Relaxed surfaces of Zr9Al5Ru12Sb2Cs2 (P-4m2)

Miller indices refer to the conventional cell with roughly a = 4.5 Å, c = 32.2 Å. A slab's termination, or an adsorbate's site, needn't be the most stable one. Unless it was free, the lattice is the bulk crystal's, which may come from another functional.

A (001) slab (5 Al, 2 Cs, 12 Ru, 2 Sb and 9 Zr atoms), relaxed in r2SCAN:
30
Lattice="4.5035 0 0 0 4.5035 0 0 0 43.1992" pbc="T T F"
Cs 0 2.252 8.241
Sb 2.252 0 10.212
Zr 2.252 2.252 12.047
Al 0 0 12.262
Ru 0 2.252 13.598
Ru 2.252 0 13.651
Zr 2.252 2.252 15.33
Zr 0 0 15.372
Ru 2.252 0 16.895
Ru 0 2.252 16.899
Al 0 0 18.523
Zr 2.252 2.252 18.573
Ru 2.252 0 20.033
Ru 0 2.252 20.04
Zr 0 0 21.6
Al 2.252 2.252 21.6
Ru 2.252 0 23.159
Ru 0 2.252 23.166
Zr 2.252 2.252 24.626
Al 0 0 24.676
Ru 2.252 0 26.3
Ru 0 2.252 26.304
Zr 0 0 27.827
Zr 2.252 2.252 27.869
Ru 0 2.252 29.548
Ru 2.252 0 29.601
Al 0 0 30.937
Zr 2.252 2.252 31.152
Sb 0 2.252 32.988
Cs 2.252 0 34.958

A (001) slab with Cs2 beyond the crystal's formula (10 Al, 6 Cs, 24 Ru, 4 Sb and 18 Zr atoms), relaxed in r2SCAN:
62
Lattice="6.3689 0 0 0 6.3689 0 0 0 54.2151" pbc="T T F"
Cs 4.751 1.584 8.938
Cs 1.591 1.592 13.709
Cs 4.776 4.777 13.709
Sb 4.776 1.593 15.725
Sb 1.592 4.777 15.77
Zr 3.195 0.011 17.56
Zr 6.357 3.174 17.56
Al 6.368 0.001 17.778
Al 3.185 3.184 17.778
Ru 1.592 1.593 19.11
Ru 4.776 4.777 19.11
Ru 4.776 1.592 19.167
Ru 1.592 4.777 19.15
Zr 3.184 0 20.84
Zr 0 3.185 20.84
Zr 3.183 3.186 20.884
Zr 0 6.368 20.884
Ru 1.592 1.593 22.409
Ru 4.776 1.593 22.404
Ru 1.592 4.777 22.402
Ru 4.776 4.777 22.409
Al 0 0 24.029
Al 3.184 3.185 24.029
Zr 3.184 0 24.082
Zr 0 3.185 24.082
Ru 1.592 1.593 25.549
Ru 4.777 1.593 25.541
Ru 1.592 4.777 25.54
Ru 4.777 4.777 25.548
Zr 0 0 27.108
Al 3.184 0 27.108
Al 0.001 3.185 27.108
Zr 3.185 3.185 27.108
Ru 1.592 1.593 28.675
Ru 4.777 1.593 28.667
Ru 1.592 4.777 28.666
Ru 4.777 4.777 28.674
Zr 3.185 0 30.133
Zr 0 3.185 30.133
Al 0 0 30.186
Al 3.185 3.185 30.186
Ru 1.593 1.593 31.813
Ru 4.777 1.593 31.806
Ru 1.593 4.777 31.806
Ru 4.777 4.777 31.811
Zr 0.001 0.001 33.331
Zr 3.184 3.184 33.331
Zr 3.185 0 33.376
Zr 0.001 3.185 33.376
Ru 4.777 4.777 35.048
Ru 1.593 1.592 35.065
Ru 4.777 1.593 35.105
Ru 1.593 4.777 35.105
Al 0 -0.001 36.437
Al 3.186 3.185 36.437
Zr 6.359 3.196 36.655
Zr 3.196 6.358 36.655
Sb 1.593 1.592 38.445
Sb 4.778 4.777 38.49
Cs 4.777 1.592 40.506
Cs 1.594 4.777 40.506
Cs 4.802 4.769 45.277

A (001) slab with Cs8Sb4 beyond the crystal's formula (10 Al, 12 Cs, 24 Ru, 8 Sb and 18 Zr atoms), relaxed in r2SCAN:
72
Lattice="6.3689 0 0 0 6.3689 0 0 0 61.9364" pbc="T T F"
Cs 5.544 1.791 7.521
Cs 1.851 5.486 7.474
Sb 2.63 2.598 9.551
Sb 4.715 4.682 9.574
Cs 5.438 1.838 11.843
Cs 1.842 5.437 11.796
Cs 1.612 1.6 17.563
Cs 4.792 4.781 17.557
Sb 4.794 1.596 19.613
Sb 1.608 4.782 19.614
Zr 3.202 0.004 21.421
Zr 0.016 3.188 21.421
Al 0.017 0.004 21.642
Al 3.201 3.188 21.642
Ru 1.609 1.596 22.972
Ru 4.793 1.596 23.019
Ru 1.609 4.78 23.019
Ru 4.793 4.78 22.972
Zr 0.016 0.004 24.746
Zr 3.201 0.004 24.701
Zr 0.016 3.188 24.701
Zr 3.2 3.188 24.746
Ru 1.608 1.596 26.271
Ru 4.793 1.596 26.264
Ru 1.608 4.78 26.264
Ru 4.793 4.78 26.271
Al 0.016 0.003 27.891
Zr 3.2 0.003 27.944
Zr 0.016 3.188 27.944
Al 3.2 3.188 27.891
Ru 1.608 1.595 29.41
Ru 4.793 1.595 29.402
Ru 1.608 4.78 29.402
Ru 4.792 4.78 29.41
Zr 0.016 0.002 30.969
Al 3.2 0.003 30.969
Al 0.016 3.187 30.969
Zr 3.2 3.187 30.969
Ru 1.608 1.594 32.536
Ru 4.792 1.594 32.528
Ru 1.608 4.779 32.528
Ru 4.793 4.779 32.536
Al 0.016 0.002 34.047
Zr 3.2 0.002 33.995
Zr 0.016 3.186 33.995
Al 3.2 3.186 34.047
Ru 1.608 1.594 35.674
Ru 4.793 1.594 35.667
Ru 1.608 4.778 35.667
Ru 4.793 4.778 35.674
Zr 0.016 0.001 37.193
Zr 3.201 0.001 37.237
Zr 0.016 3.186 37.237
Zr 3.201 3.186 37.192
Ru 1.609 1.594 38.92
Ru 4.793 4.778 38.919
Ru 4.793 1.593 38.967
Ru 1.608 4.778 38.966
Al 0.016 0.001 40.297
Al 3.201 3.186 40.296
Zr 3.201 0.001 40.517
Zr 0.016 3.186 40.517
Sb 1.609 1.593 42.324
Sb 4.792 4.776 42.325
Cs 4.796 1.589 44.374
Cs 1.607 4.778 44.381
Cs 2.21 1.333 50.117
Cs 4.981 4.103 50.101
Sb 5.741 0.561 52.37
Sb 1.458 4.846 52.359
Cs 2.264 1.357 54.437
Cs 4.939 4.031 54.423
